Crystal record: ZnCd3Ta2N6 (C2/m)

This crystal was modelled from Mg2TaN3 (C2/m; itself a constructed crystal) by replacing Mg by Cd, then replacing 25% of the Cd by Zn in an ordered pattern.

We optimised the atoms and lattice with plane-wave PBEsol in our DFT code, keeping the symmetry. We then ran the hybrid HSE06 (VASP) on the result. For comparison we relaxed it with the machine-learned potential PET-OMAD-S.

Computing times, on virtual CPUs of a shared AMD EPYC server
Method | k-points | One run
PBEsol (our DFT code) | 6×6×5 | 40 s on 1 CPU
r2SCAN (our DFT code) | 6×6×5 | 30 s on 1 CPU
DD-r2SCANH (our DFT code) | 3×3×3 | 65 s on 1 CPU
HSE06 (VASP) | 3×3×3 | not given
PET-OMAD-S | n/a | under 1 s on 1 CPU
One run is the wall time to compute the 12-atom cell from scratch, at fixed geometry with those k-points, plus any analysis of its bands, orbitals and charges, which differs between methods. One run of DD-r2SCANH (our DFT code) leaves out the run for its permittivity. Semilocal runs correct the energies, forces and stresses of HSE06 (VASP) for a coarse k-mesh, and a single run's time leaves them out.

A machine-learned potential finds that this structure, once disturbed, distorts and gains at least 64 meV per atom. The HSE06 k-mesh is coarse, which can put its gap about 0.05 eV off.

Band gap (eV): PBEsol gives 0.94, HSE06 gives 1.99
Formation energy (eV/atom): PBEsol gives −0.228, PET-OMAD-S gives −0.279
Volume per atom (Å³): PBEsol gives 12.11, PET-OMAD-S gives 12.04
Harmonic-mean electron mass (m_e): PBEsol gives 0.565
Harmonic-mean hole mass (m_e): PBEsol gives 0.54
Mean electronic permittivity: PBEsol gives 11.65

In PBEsol the gap is indirect; the valence edge is mainly N p; the conduction edge is mainly Ta d and Cd s.

At 0 K, PBEsol finds it unstable, with imaginary vibration at the zone centre (down to 107i cm⁻¹).

The crystal is monoclinic (C2/m). Its primitive cell in POSCAR format:
ZnCd3Ta2N6
1.0
2.7718 -4.8739 0.1564
2.7718 4.8739 0.1564
-1.5713 0 5.289
N Zn Cd Ta
6 1 3 2
Direct
0.1684 0.1684 0.731
0.8316 0.8316 0.269
0.0796 0.4495 0.2879
0.9204 0.5505 0.7121
0.5505 0.9204 0.7121
0.4495 0.0796 0.2879
0 0 0
0.5 0.5 0.5
0.6599 0.3401 0
0.3401 0.6599 0
0.831 0.169 0.5
0.169 0.831 0.5